Relaxed point defects in WS2 (R3m)

Each is one defect in a periodic cell, named by the atoms that it adds and removes. Nearby atoms may have rearranged, and its site needn't be the most stable one. Unless it was free, the lattice is the bulk crystal's, which may come from another functional.

One S vacancy (S31W16, charge -2), loosely relaxed in r2SCAN+rVV10:
47
Lattice="6.3435 -3.6624 -6.2379 0 7.3249 -6.2379 6.3435 3.6624 6.2379" pbc="T T T"
W 6.338 3.65 -12.429
S 6.323 3.65 -7.889
S 6.335 -1.858 -7.762
S 3.194 3.678 -7.784
S 9.462 3.684 -7.761
S 1.578 6.406 -7.753
S 7.934 6.394 -7.786
S 11.086 6.399 -7.742
W 6.412 1.833 -6.355
W 4.869 4.648 -6.288
W 4.76 -0.914 -6.215
W 7.934 -0.915 -6.221
W 3.214 1.834 -6.239
W 1.603 4.575 -6.211
W 7.746 4.582 -6.235
W 11.072 4.567 -6.201
W 3.19 7.322 -6.21
W 9.493 7.311 -6.193
S 6.344 -1.824 -4.651
S 4.854 0.997 -4.712
S 7.895 0.97 -4.685
S 9.381 3.644 -4.695
S 3.293 3.688 -4.704
S 4.819 6.39 -4.655
S 1.603 6.397 -4.645
S 7.844 6.369 -4.646
S 11.078 6.388 -4.633
S 4.741 -0.888 -1.583
S 6.355 1.859 -1.563
S 1.613 4.523 -1.608
S 11.101 4.548 -1.575
S 4.782 4.58 -1.555
S 3.172 1.821 -1.536
S 9.515 1.815 -1.522
S 7.943 4.584 -1.536
S 6.334 7.336 -1.52
W 6.337 0.019 -0.009
W 4.77 2.753 0.012
W 7.931 2.75 0.024
W 3.147 5.455 -0.017
W 6.353 5.495 0.026
S 3.184 1.838 1.584
S 6.342 1.832 1.577
S 9.509 1.837 1.598
S 4.748 4.587 1.565
S 7.962 4.598 1.574
S 6.343 7.318 1.595

One S vacancy (S63W32), loosely relaxed in r2SCAN+rVV10:
95
Lattice="-12.6871 0 0 -6.3435 -10.9873 0 -6.3435 -3.6624 12.4758" pbc="T T T"
W -19.032 -10.988 0.012
W -15.861 -10.988 0.01
W -12.688 -10.986 0.01
W -9.516 -10.988 0.01
W -17.446 -8.242 0.01
W -14.274 -8.241 0.015
W -11.103 -8.241 0.015
W -7.931 -8.242 0.01
W -15.858 -5.495 0.009
W -12.688 -5.494 0.015
W -9.518 -5.495 0.008
W -6.345 -5.495 0.007
W -14.274 -2.747 0.01
W -11.103 -2.747 0.01
W -7.931 -2.747 0.007
W -4.758 -2.747 0.007
S -15.861 -9.157 1.571
S -12.688 -9.158 1.575
S -9.515 -9.157 1.571
S -6.344 -9.156 1.57
S -14.274 -6.409 1.573
S -11.101 -6.409 1.573
S -7.93 -6.41 1.568
S -4.758 -6.41 1.569
S -12.688 -3.662 1.571
S -9.516 -3.664 1.569
S -6.344 -3.663 1.566
S -3.173 -3.664 1.569
S -11.101 -0.917 1.57
S -7.93 -0.917 1.57
S -4.758 -0.917 1.57
S -1.587 -0.917 1.57
S -19.031 -10.986 4.584
S -15.867 -10.968 4.664
S -12.686 -10.978 4.695
S -9.507 -10.97 4.663
S -17.433 -8.256 4.666
S -7.94 -8.253 4.666
S -14.27 -8.238 4.7
S -11.102 -8.238 4.699
S -15.851 -5.497 4.697
S -12.686 -5.495 4.7
S -9.522 -5.497 4.695
S -6.343 -5.496 4.693
S -14.254 -2.748 4.663
S -11.118 -2.749 4.665
S -7.932 -2.744 4.691
S -4.755 -2.744 4.689
W -22.175 -12.801 6.224
W -15.888 -12.799 6.226
W -12.687 -12.811 6.248
W -19.031 -12.743 6.18
W -20.554 -10.106 6.179
W -17.511 -10.109 6.183
W -19.03 -7.357 6.226
W -17.44 -4.579 6.249
W -7.935 -4.579 6.248
W -14.283 -10.068 6.251
W -11.092 -10.067 6.251
W -15.862 -7.333 6.252
W -12.687 -7.323 6.262
W -9.514 -7.332 6.253
W -14.265 -4.569 6.251
W -11.108 -4.57 6.253
S -15.936 -10.983 7.778
S -12.686 -10.986 7.812
S -9.438 -10.984 7.777
S -17.481 -8.308 7.779
S -7.891 -8.311 7.777
S -14.28 -8.244 7.819
S -11.093 -8.244 7.82
S -15.858 -5.491 7.813
S -12.687 -5.483 7.821
S -9.514 -5.492 7.814
S -6.343 -5.512 7.793
S -14.232 -2.678 7.778
S -11.144 -2.676 7.778
S -7.946 -2.735 7.792
S -4.74 -2.735 7.793
S -22.201 -12.819 10.929
S -19.031 -12.814 10.929
S -15.861 -12.819 10.928
S -12.687 -12.82 10.927
S -20.611 -10.076 10.929
S -17.45 -10.076 10.929
S -14.275 -10.074 10.925
S -11.099 -10.074 10.926
S -19.031 -7.327 10.928
S -15.861 -7.326 10.925
S -12.687 -7.326 10.925
S -9.513 -7.326 10.925
S -17.445 -4.578 10.927
S -14.273 -4.576 10.926
S -11.101 -4.576 10.926
S -7.929 -4.578 10.927

One S vacancy (S63W32, charge -1, atomic moments summing to 0.9 μB), loosely relaxed in r2SCAN+rVV10:
95
Lattice="-12.6871 0 0 -6.3435 -10.9873 0 -6.3435 -3.6624 12.4758" pbc="T T T"
W -15.861 -10.984 0.008
W -12.689 -10.982 0.004
W -9.517 -10.984 0.008
W -6.345 -10.985 0.01
W -14.275 -8.237 0.012
W -11.104 -8.237 0.012
W -7.931 -8.239 0.008
W -4.76 -8.239 0.008
W -12.689 -5.49 0.013
W -9.519 -5.492 0.005
W -6.346 -5.492 0.004
W -3.172 -5.492 0.006
W -11.104 -2.744 0.008
W -7.931 -2.744 0.004
W -4.76 -2.744 0.004
W -1.587 -2.744 0.009
S -15.861 -9.155 1.57
S -12.688 -9.155 1.571
S -9.515 -9.154 1.57
S -6.345 -9.154 1.569
S -14.275 -6.406 1.572
S -11.101 -6.406 1.572
S -7.931 -6.407 1.567
S -4.759 -6.407 1.567
S -12.688 -3.658 1.572
S -9.515 -3.661 1.566
S -6.345 -3.66 1.565
S -3.175 -3.66 1.567
S -11.101 -0.914 1.569
S -7.929 -0.913 1.567
S -4.76 -0.913 1.567
S -1.588 -0.914 1.569
S -19.029 -11.002 4.593
S -14.281 -2.769 4.65
S -15.879 -10.967 4.684
S -12.685 -10.98 4.703
S -9.491 -10.967 4.685
S -17.436 -8.243 4.669
S -14.273 -8.243 4.71
S -11.098 -8.243 4.711
S -7.937 -8.244 4.671
S -15.856 -5.501 4.701
S -12.685 -5.504 4.703
S -9.517 -5.502 4.701
S -6.344 -5.483 4.69
S -11.093 -2.768 4.653
S -7.934 -2.74 4.697
S -4.755 -2.741 4.695
W -22.174 -12.81 6.23
W -15.889 -12.806 6.232
W -20.509 -10.068 6.197
W -17.551 -10.065 6.196
W -19.03 -7.334 6.23
W -14.271 -4.572 6.248
W -12.693 -1.816 6.15
W -12.688 -12.811 6.254
W -14.286 -10.069 6.256
W -11.087 -10.069 6.257
W -15.869 -7.33 6.259
W -12.687 -7.324 6.268
W -9.506 -7.33 6.261
W -17.443 -4.575 6.252
W -11.103 -4.571 6.25
W -7.933 -4.575 6.252
S -15.958 -10.973 7.777
S -12.686 -10.99 7.82
S -9.414 -10.977 7.776
S -17.495 -8.286 7.8
S -7.876 -8.289 7.8
S -14.284 -8.248 7.822
S -11.089 -8.249 7.824
S -15.86 -5.49 7.816
S -12.687 -5.484 7.817
S -9.514 -5.49 7.818
S -6.343 -5.497 7.802
S -14.227 -2.688 7.78
S -11.153 -2.684 7.779
S -7.95 -2.732 7.799
S -4.738 -2.733 7.799
S -22.201 -12.815 10.925
S -19.031 -12.808 10.925
S -15.862 -12.815 10.925
S -12.688 -12.818 10.924
S -20.612 -10.072 10.925
S -17.451 -10.072 10.925
S -14.276 -10.072 10.922
S -11.1 -10.072 10.922
S -19.031 -7.323 10.926
S -15.862 -7.323 10.922
S -12.688 -7.323 10.921
S -9.514 -7.323 10.923
S -17.446 -4.575 10.925
S -14.274 -4.573 10.921
S -11.101 -4.573 10.922
S -7.929 -4.576 10.925

One S vacancy (S31W16, charge -2), loosely relaxed in HSE06:
47
Lattice="6.3435 -3.6624 -6.2379 0 7.3249 -6.2379 6.3435 3.6624 6.2379" pbc="T T T"
W 6.336 3.647 -12.429
S 6.324 3.647 -7.862
S 3.199 3.682 -7.761
S 7.932 6.395 -7.768
S 6.338 -1.86 -7.743
S 9.454 3.685 -7.738
S 1.58 6.406 -7.733
S 11.084 6.398 -7.723
W 6.413 1.814 -6.368
W 4.875 4.659 -6.284
W 4.76 -0.92 -6.218
W 7.934 -0.923 -6.222
W 3.217 1.834 -6.239
W 1.603 4.576 -6.209
W 7.742 4.596 -6.229
W 11.069 4.568 -6.2
W 3.188 7.321 -6.208
W 9.492 7.309 -6.193
S 6.344 -1.826 -4.67
S 4.855 0.99 -4.734
S 7.894 0.964 -4.705
S 9.379 3.647 -4.715
S 3.295 3.69 -4.726
S 1.602 6.397 -4.661
S 4.823 6.397 -4.668
S 7.842 6.38 -4.66
S 11.077 6.389 -4.651
S 4.741 -0.886 -1.564
S 1.621 4.516 -1.592
S 11.098 4.543 -1.561
S 3.175 1.82 -1.517
S 9.514 1.813 -1.506
S 6.354 1.862 -1.543
S 4.778 4.581 -1.535
S 7.943 4.587 -1.518
S 6.333 7.338 -1.499
W 6.337 0.02 -0.01
W 4.769 2.753 0.011
W 7.933 2.752 0.022
W 3.145 5.457 -0.016
W 6.353 5.494 0.025
S 4.747 4.588 1.545
S 3.186 1.838 1.565
S 6.344 1.836 1.556
S 9.51 1.837 1.576
S 7.963 4.598 1.551
S 6.342 7.319 1.574

One interstitial W atom (S32W17, charge +2), relaxed in r2SCAN+rVV10:
49
Lattice="6.3435 -3.6624 -6.2379 0 7.3249 -6.2379 6.3435 3.6624 6.2379" pbc="T T T"
W 7.93 4.582 -9.154
S 7.93 0.931 -7.785
S 1.587 6.38 -7.775
S 4.773 6.399 -7.784
S 11.087 6.399 -7.785
S 4.743 0.909 -7.749
S 3.158 3.655 -7.749
S 6.337 3.658 -7.722
S 9.525 3.655 -7.722
S 7.928 6.419 -7.722
W 3.192 7.313 -6.254
W 4.747 -0.911 -6.188
W 3.174 1.829 -6.179
W 6.349 1.806 -6.195
W 9.512 1.806 -6.195
W 1.587 4.558 -6.182
W 4.74 4.589 -6.192
W 11.12 4.589 -6.192
W 6.322 7.333 -6.197
W 9.538 7.331 -6.198
W 7.932 4.575 -6.14
S 6.386 -1.852 -4.662
S 1.587 6.45 -4.664
S 4.755 0.911 -4.622
S 7.93 0.895 -4.638
S 6.326 3.65 -4.625
S 9.536 3.649 -4.624
S 3.174 3.657 -4.618
S 4.744 6.419 -4.636
S 7.931 6.432 -4.626
S 11.117 6.419 -4.636
S 3.195 1.844 -1.546
S 6.344 1.848 -1.515
S 9.517 1.848 -1.516
S 12.666 1.844 -1.545
S 4.774 4.571 -1.511
S 7.931 4.579 -1.503
S 6.359 7.317 -1.511
W 1.588 2.764 -0.018
W 4.772 2.751 0.049
W 6.326 10.975 -0.017
W 7.931 2.741 0.055
W 6.346 5.491 0.059
S 3.133 1.811 1.575
S 6.345 1.835 1.614
S 9.517 1.833 1.613
S 4.763 4.574 1.615
S 7.931 4.571 1.62
S 6.343 7.32 1.619

One interstitial W atom (S32W17, charge +1, atomic moments summing to 0.8 μB), relaxed in r2SCAN+rVV10:
49
Lattice="6.3435 -3.6624 -6.2379 0 7.3249 -6.2379 6.3435 3.6624 6.2379" pbc="T T T"
W 7.93 4.558 -9.153
S 7.93 0.951 -7.787
S 4.786 6.392 -7.794
S 11.075 6.393 -7.793
S 4.746 0.913 -7.734
S 6.313 3.64 -7.741
S 3.159 3.653 -7.739
W 4.751 -0.914 -6.178
W 3.175 1.831 -6.166
W 6.359 1.805 -6.179
W 9.503 1.806 -6.179
W 1.588 4.563 -6.175
W 4.742 4.599 -6.184
W 7.931 4.574 -6.171
W 11.118 4.599 -6.184
W 6.318 7.323 -6.192
W 9.543 7.322 -6.191
S 6.409 -1.866 -4.679
S 1.588 6.482 -4.684
S 4.759 0.908 -4.611
S 7.931 0.883 -4.625
S 3.174 3.665 -4.609
S 6.341 3.664 -4.629
S 9.52 3.663 -4.628
S 4.731 6.427 -4.635
S 7.93 6.41 -4.634
S 11.13 6.427 -4.634
S 3.2 1.852 -1.558
S 12.661 1.852 -1.556
S 7.93 10.036 -1.552
S 7.929 -0.878 -1.516
S 6.344 1.844 -1.505
S 9.517 1.844 -1.504
S 4.771 4.576 -1.496
S 7.931 4.58 -1.487
S 3.204 7.301 -1.504
S 6.357 7.316 -1.502
W 3.195 -0.011 -0.039
W 1.588 2.77 -0.034
W 4.768 2.749 0.059
W 7.931 2.738 0.064
W 6.344 5.493 0.071
S 3.11 1.796 1.558
S 6.341 1.828 1.62
S 9.52 1.827 1.62
S 4.759 4.571 1.626
S 7.931 4.57 1.632
S 6.343 7.328 1.628
W 6.324 3.651 6.199

One interstitial W atom (S32W17, charge +3, atomic moments summing to 2.7 μB), relaxed in r2SCAN+rVV10:
49
Lattice="6.3435 -3.6624 -6.2379 0 7.3249 -6.2379 6.3435 3.6624 6.2379" pbc="T T T"
W 7.931 4.55 -9.23
S 6.269 3.596 -7.792
S 4.754 6.392 -7.817
W 3.187 7.295 -6.269
W 3.175 1.811 -6.202
W 6.357 1.777 -6.223
W 4.739 4.581 -6.225
W 7.932 4.556 -6.244
W 6.315 7.308 -6.231
W 9.547 7.308 -6.231
S 6.367 -1.864 -4.686
S 7.931 0.888 -4.656
S 6.353 3.648 -4.69
S 9.509 3.648 -4.689
S 1.589 6.411 -4.69
S 4.755 6.394 -4.663
S 7.931 6.38 -4.692
S 11.107 6.394 -4.662
S 4.762 0.901 -4.647
S 3.184 3.642 -4.646
S 7.931 -0.848 -1.564
S 3.192 1.824 -1.558
S 12.67 1.823 -1.557
S 1.587 4.55 -1.574
S 3.25 7.258 -1.554
S 7.931 10.026 -1.558
S 4.765 10.054 -1.578
S 6.342 1.836 -1.54
S 9.52 1.836 -1.54
S 4.778 4.546 -1.537
S 11.084 4.545 -1.536
S 7.931 4.561 -1.526
S 6.366 7.295 -1.539
S 9.495 7.295 -1.539
W 1.588 2.739 -0.026
W 4.78 2.734 0.027
W 7.932 2.724 0.032
W 11.084 2.734 0.028
W 3.162 5.439 0.014
W 6.344 5.473 0.036
W 4.781 8.243 0.014
W 7.932 8.194 0.03
W 6.333 10.957 -0.03
S 3.153 1.797 1.551
S 6.351 1.801 1.587
S 9.511 1.801 1.587
S 4.757 4.564 1.591
S 7.931 4.556 1.599
S 6.335 7.304 1.592

One interstitial W atom (S64W33), loosely relaxed in r2SCAN+rVV10:
97
Lattice="-12.6871 0 0 -6.3435 -10.9873 0 -6.3435 -3.6624 12.4758" pbc="T T T"
S -15.865 -9.157 1.542
S -12.684 -9.157 1.545
S -9.518 -9.157 1.547
S -6.34 -9.156 1.54
S -14.269 -6.407 1.548
S -11.102 -6.408 1.54
S -12.688 -3.659 1.547
S -9.518 -3.66 1.547
S -6.319 -3.642 1.519
S -3.198 -3.639 1.518
S -11.101 -0.908 1.54
S -4.755 -0.949 1.508
S -7.936 -6.409 1.55
S -4.757 -6.42 1.563
S -7.94 -0.903 1.556
S -1.572 -0.902 1.553
S -19.03 -10.977 4.649
S -15.857 -10.977 4.647
S -11.099 -8.262 4.604
S -17.443 -8.23 4.646
S -14.306 -8.25 4.609
S -7.894 -8.249 4.609
S -12.712 -5.464 4.606
S -9.487 -5.465 4.605
S -11.1 -2.697 4.613
S -12.677 -10.987 4.658
S -9.523 -10.988 4.659
S -15.862 -5.47 4.658
S -6.338 -5.47 4.658
S -14.284 -2.738 4.66
S -7.916 -2.738 4.659
S -4.756 -2.736 4.673
W -12.71 -7.327 6.116
W -9.491 -7.326 6.118
W -11.1 -4.541 6.122
W -12.688 -12.807 6.23
W -9.514 -12.807 6.231
W -17.443 -10.06 6.208
W -14.272 -10.057 6.202
W -11.101 -10.063 6.223
W -7.931 -10.056 6.203
W -15.856 -7.316 6.202
W -6.346 -7.316 6.201
W -14.276 -4.567 6.224
W -7.927 -4.567 6.223
W -4.757 -4.569 6.23
W -12.684 -1.822 6.205
W -9.517 -1.821 6.203
S -14.251 -8.217 7.748
S -7.948 -8.218 7.749
S -11.099 -8.135 7.719
S -12.608 -5.529 7.719
S -9.591 -5.529 7.721
S -11.1 -2.757 7.749
S -19.031 -10.976 7.766
S -15.855 -10.976 7.767
S -12.689 -10.967 7.778
S -9.512 -10.967 7.78
S -17.443 -8.227 7.766
S -15.852 -5.491 7.778
S -6.348 -5.491 7.777
S -14.263 -2.738 7.78
S -7.937 -2.738 7.778
S -4.757 -2.736 7.793
W -11.109 -6.429 9.517
S -11.1 -4.481 10.834
S -22.203 -12.814 10.898
S -19.037 -12.811 10.903
S -15.852 -12.808 10.898
S -12.686 -12.813 10.896
S -20.617 -10.075 10.907
S -17.445 -10.069 10.905
S -14.276 -10.078 10.903
S -11.101 -10.07 10.895
S -12.758 -7.369 10.867
S -9.446 -7.366 10.863
S -19.023 -7.32 10.899
S -15.868 -7.321 10.901
S -17.444 -4.576 10.894
S -14.277 -4.573 10.887
S -7.921 -4.572 10.886
W -11.105 -6.415 12.394
W -20.619 -11.902 12.466
W -17.444 -11.905 12.458
W -14.274 -11.902 12.463
W -11.102 -11.9 12.456
W -19.035 -9.15 12.459
W -15.857 -9.152 12.46
W -12.674 -9.179 12.471
W -9.533 -9.174 12.47
W -17.446 -6.405 12.462
W -14.288 -6.378 12.467
W -7.916 -6.376 12.464
W -15.861 -3.658 12.453
W -12.715 -3.666 12.462
W -9.484 -3.662 12.46
W -6.339 -3.657 12.452

One interstitial W atom (S32W17, charge +3, atomic moments summing to 2.8 μB), relaxed in HSE06:
49
Lattice="6.3435 -3.6624 -6.2379 0 7.3249 -6.2379 6.3435 3.6624 6.2379" pbc="T T T"
W 7.931 4.551 -9.242
S 6.277 3.601 -7.777
S 4.752 6.393 -7.797
W 3.186 7.295 -6.263
W 4.743 -0.93 -6.204
W 3.177 1.811 -6.202
W 6.358 1.78 -6.229
W 1.588 4.535 -6.201
W 4.741 4.58 -6.229
W 7.931 4.557 -6.248
W 6.318 7.306 -6.235
W 9.546 7.306 -6.235
S 6.373 -1.867 -4.699
S 4.765 0.902 -4.667
S 7.931 0.888 -4.678
S 3.186 3.643 -4.665
S 6.354 3.648 -4.71
S 9.508 3.648 -4.71
S 1.589 6.418 -4.702
S 4.755 6.394 -4.684
S 7.931 6.38 -4.712
S 11.107 6.394 -4.683
S 1.587 4.548 -1.556
S 4.767 10.055 -1.558
S 7.931 -0.859 -1.548
S 3.193 1.824 -1.537
S 6.341 1.837 -1.52
S 9.521 1.837 -1.52
S 12.669 1.824 -1.536
S 4.778 4.544 -1.517
S 11.084 4.544 -1.516
S 7.931 4.561 -1.505
S 3.241 7.263 -1.539
S 6.367 7.295 -1.518
S 9.494 7.295 -1.518
S 7.931 10.025 -1.535
W 1.588 2.738 -0.021
W 4.777 2.732 0.033
W 7.932 2.721 0.032
W 3.162 5.443 0.009
W 6.343 5.474 0.036
W 4.778 8.242 0.009
W 6.334 10.958 -0.024
S 3.147 1.794 1.538
S 6.351 1.799 1.568
S 9.512 1.799 1.568
S 4.755 4.565 1.571
S 7.931 4.556 1.578
S 6.333 7.305 1.573

One interstitial W atom (S32W17, charge +2), relaxed in HSE06:
49
Lattice="6.3435 -3.6624 -6.2379 0 7.3249 -6.2379 6.3435 3.6624 6.2379" pbc="T T T"
W 7.93 4.579 -9.145
S 6.323 -1.819 -7.759
S 7.93 0.929 -7.765
S 1.586 6.381 -7.753
S 4.77 6.4 -7.766
S 11.091 6.401 -7.766
S 4.742 0.906 -7.728
S 3.155 3.655 -7.728
S 6.34 3.659 -7.712
S 9.522 3.657 -7.712
S 7.929 6.416 -7.714
W 4.751 -0.914 -6.18
W 3.174 1.829 -6.179
W 6.349 1.809 -6.2
W 9.513 1.809 -6.2
W 1.588 4.564 -6.174
W 4.744 4.588 -6.198
W 7.932 4.574 -6.155
W 11.118 4.588 -6.197
W 3.189 7.315 -6.247
W 6.325 7.329 -6.204
W 9.536 7.329 -6.204
W 12.673 7.314 -6.247
S 6.391 -1.855 -4.669
S 7.93 0.896 -4.661
S 4.744 6.419 -4.66
S 7.93 6.43 -4.652
S 11.116 6.419 -4.659
S 1.588 6.457 -4.672
S 4.757 0.913 -4.642
S 3.176 3.659 -4.638
S 6.327 3.651 -4.65
S 9.534 3.651 -4.649
S 3.195 1.845 -1.523
S 9.519 1.85 -1.494
S 6.342 1.85 -1.494
S 4.775 4.569 -1.49
S 7.931 4.58 -1.484
S 6.361 7.318 -1.49
W 1.588 2.761 -0.01
W 4.767 2.748 0.057
W 7.931 2.741 0.055
W 6.345 5.492 0.059
S 3.128 1.808 1.568
S 6.345 1.831 1.593
S 9.517 1.83 1.593
S 4.761 4.576 1.595
S 7.931 4.572 1.601
S 6.342 7.322 1.599

One interstitial W atom (S32W17, charge +1, atomic moments summing to 0.9 μB), relaxed in HSE06:
49
Lattice="6.3435 -3.6624 -6.2379 0 7.3249 -6.2379 6.3435 3.6624 6.2379" pbc="T T T"
W 7.93 4.559 -9.152
S 6.317 -1.811 -7.772
S 7.93 0.95 -7.767
S 1.587 6.373 -7.769
S 4.785 6.392 -7.774
S 11.076 6.393 -7.773
S 4.746 0.911 -7.713
S 6.321 3.645 -7.729
S 9.54 3.644 -7.73
S 3.158 3.653 -7.718
S 7.929 6.438 -7.742
W 4.755 -0.916 -6.171
W 3.175 1.831 -6.166
W 6.357 1.809 -6.184
W 9.504 1.81 -6.184
W 1.587 4.569 -6.168
W 4.745 4.596 -6.189
W 7.931 4.575 -6.18
W 11.115 4.596 -6.189
W 6.322 7.32 -6.196
W 9.539 7.32 -6.196
S 6.415 -1.869 -4.688
S 6.343 3.665 -4.652
S 9.518 3.665 -4.652
S 4.731 6.427 -4.659
S 7.93 6.408 -4.657
S 11.13 6.427 -4.659
S 1.588 6.489 -4.693
S 4.761 0.91 -4.631
S 7.931 0.884 -4.65
S 3.176 3.666 -4.63
S 6.343 1.845 -1.483
S 9.518 1.845 -1.482
S 3.201 1.852 -1.535
S 4.771 4.574 -1.476
S 7.931 4.58 -1.467
S 6.359 7.316 -1.48
W 3.192 -0.01 -0.034
W 1.588 2.767 -0.028
W 4.764 2.746 0.066
W 7.931 2.738 0.065
W 6.344 5.493 0.071
S 3.105 1.793 1.549
S 6.342 1.825 1.6
S 9.52 1.824 1.601
S 4.757 4.573 1.607
S 7.931 4.571 1.613
S 6.341 7.329 1.608
W 6.327 3.652 6.205

One interstitial W atom (S32W17), relaxed in HSE06:
49
Lattice="6.3435 -3.6624 -6.2379 0 7.3249 -6.2379 6.3435 3.6624 6.2379" pbc="T T T"
W 7.931 4.532 -9.142
S 7.931 0.953 -7.808
S 6.275 3.614 -7.805
S 4.744 0.908 -7.733
S 3.15 3.651 -7.744
W 7.931 4.564 -6.316
W 4.759 -0.919 -6.191
W 3.173 1.831 -6.189
W 6.37 1.803 -6.213
W 9.492 1.804 -6.213
W 1.588 4.573 -6.191
W 4.738 4.617 -6.225
W 11.124 4.617 -6.225
W 6.308 7.31 -6.235
W 9.554 7.31 -6.234
S 6.432 -1.879 -4.713
S 4.766 0.914 -4.656
S 7.931 0.889 -4.669
S 3.182 3.673 -4.657
S 6.369 3.689 -4.722
S 9.492 3.69 -4.721
S 4.727 6.432 -4.693
S 7.931 6.365 -4.734
S 11.136 6.432 -4.692
S 1.59 6.517 -4.718
S 4.781 -0.928 -1.584
S 7.931 -0.821 -1.62
S 3.201 1.859 -1.563
S 12.661 1.859 -1.562
S 3.242 7.277 -1.568
S 7.931 10.034 -1.566
S 6.34 1.847 -1.509
S 9.522 1.847 -1.508
S 4.773 4.571 -1.495
S 7.931 4.578 -1.49
S 6.368 7.314 -1.506
W 3.191 -0.008 -0.072
W 1.588 2.774 -0.056
W 4.761 2.744 0.046
W 7.932 2.736 0.038
W 6.348 5.494 0.048
S 3.088 1.781 1.523
S 6.344 1.81 1.569
S 9.518 1.81 1.569
S 4.753 4.577 1.581
S 7.931 4.567 1.593
S 6.336 7.336 1.581
S 4.74 2.736 4.655
W 6.33 3.655 6.168

One interstitial W atom (S32W17, charge +4, atomic moments summing to 1.9 μB), relaxed in HSE06:
49
Lattice="6.3435 -3.6624 -6.2379 0 7.3249 -6.2379 6.3435 3.6624 6.2379" pbc="T T T"
W 7.932 4.563 -9.218
S 6.287 3.605 -7.783
S 4.732 6.404 -7.794
S 6.333 -1.844 -7.749
S 1.587 6.373 -7.748
W 7.932 4.555 -6.281
W 4.742 -0.929 -6.201
W 3.173 1.809 -6.208
W 6.35 1.776 -6.246
W 1.588 4.535 -6.198
W 4.734 4.572 -6.247
W 3.186 7.294 -6.233
S 6.357 -1.862 -4.659
S 4.763 0.91 -4.672
S 7.931 0.909 -4.683
S 3.191 3.638 -4.672
S 6.348 3.644 -4.733
S 9.514 3.644 -4.732
S 1.588 6.399 -4.66
S 4.775 6.381 -4.688
S 7.931 6.386 -4.735
S 11.087 6.382 -4.687
S 1.588 4.522 -1.552
S 4.786 10.066 -1.556
S 7.931 -0.863 -1.548
S 3.185 1.819 -1.512
S 6.337 1.853 -1.527
S 9.525 1.853 -1.527
S 4.787 4.534 -1.524
S 11.075 4.534 -1.525
S 7.931 4.561 -1.516
S 3.232 7.267 -1.544
S 6.381 7.293 -1.525
S 9.48 7.293 -1.526
W 6.318 -0.008 -0.014
W 9.545 -0.008 -0.013
W 1.588 2.734 0.008
W 4.777 2.734 0.037
W 7.932 2.727 0.028
W 3.169 5.439 -0.008
W 6.347 5.471 0.03
W 4.785 8.235 -0.008
W 6.334 10.956 0.005
S 3.162 1.801 1.578
S 6.357 1.797 1.564
S 9.506 1.797 1.564
S 4.756 4.572 1.566
S 7.931 4.556 1.576
S 6.328 7.3 1.567

One W vacancy (S32W15), relaxed in r2SCAN+rVV10:
47
Lattice="6.3435 -3.6624 -6.2379 0 7.3249 -6.2379 6.3435 3.6624 6.2379" pbc="T T T"
S 6.345 -1.759 -7.812
S 4.752 0.944 -7.79
S 7.936 0.942 -7.789
S 3.183 3.656 -7.779
S 6.343 3.662 -7.8
S 9.506 3.656 -7.781
S 1.62 6.401 -7.764
S 4.78 6.394 -7.796
S 7.901 6.393 -7.799
S 11.062 6.402 -7.775
W 4.808 -0.897 -6.243
W 7.882 -0.897 -6.238
W 6.345 1.845 -6.232
W 1.63 4.616 -6.215
W 4.777 4.571 -6.226
W 7.912 4.571 -6.228
W 11.06 4.615 -6.216
W 3.189 7.26 -6.223
W 6.345 7.326 -6.227
W 9.5 7.26 -6.238
S 6.344 -1.821 -4.715
S 4.755 0.93 -4.676
S 7.935 0.932 -4.676
S 3.192 3.645 -4.666
S 9.497 3.645 -4.669
S 6.346 3.659 -4.656
S 4.788 6.395 -4.654
S 7.907 6.396 -4.657
S 11.041 6.377 -4.655
S 1.656 6.378 -4.644
S 6.343 1.829 -1.55
S 4.766 4.575 -1.552
S 7.923 4.577 -1.551
S 3.142 1.808 -1.53
S 9.544 1.812 -1.538
S 6.345 7.368 -1.522
W 4.748 2.737 0.01
W 7.942 2.737 0.007
W 3.181 5.488 0.007
W 6.345 5.507 0.013
W 9.508 5.488 0.009
S 3.139 1.812 1.548
S 9.552 1.809 1.541
S 6.346 1.831 1.57
S 4.764 4.572 1.574
S 7.926 4.571 1.574
S 6.344 7.36 1.558

One W vacancy (S32W15, charge +2), loosely relaxed in r2SCAN+rVV10:
47
Lattice="6.3435 -3.6624 -6.2379 0 7.3249 -6.2379 6.3435 3.6624 6.2379" pbc="T T T"
S 6.334 -1.662 -7.905
S 4.767 0.999 -7.83
S 7.952 0.999 -7.831
S 3.186 3.692 -7.767
S 6.394 3.704 -7.761
S 4.831 6.394 -7.8
S 7.982 6.401 -7.766
S 9.556 3.714 -7.729
S 11.717 6.791 -6.478
W 4.801 -0.853 -6.328
W 7.918 -0.849 -6.301
W 3.22 7.261 -6.281
W 3.189 1.829 -6.24
W 6.366 1.853 -6.24
W 4.788 4.581 -6.21
W 7.977 4.603 -6.17
W 11.06 4.503 -6.09
W 1.658 4.585 -6.147
W 9.389 7.306 -6.112
S 6.402 -1.841 -4.835
S 4.786 0.912 -4.695
S 7.945 0.918 -4.687
S 6.362 3.662 -4.65
S 1.629 6.367 -4.683
S 4.774 6.423 -4.655
S 3.232 3.625 -4.642
S 9.494 3.591 -4.574
S 7.862 6.429 -4.568
S 11.029 6.388 -4.568
S 3.164 1.816 -1.584
S 6.358 1.829 -1.571
S 4.775 4.596 -1.563
S 7.931 4.593 -1.555
S 1.664 -0.887 -1.525
S 9.554 1.77 -1.541
S 6.339 7.429 -1.464
W 6.366 0.017 0.018
W 4.757 2.746 -0.026
W 7.946 2.745 -0.013
W 3.191 5.489 0.01
W 6.351 5.508 0.013
S 3.134 1.812 1.492
S 6.338 1.858 1.558
S 9.57 1.872 1.558
S 4.767 4.55 1.562
S 7.944 4.568 1.555
S 6.369 7.298 1.629
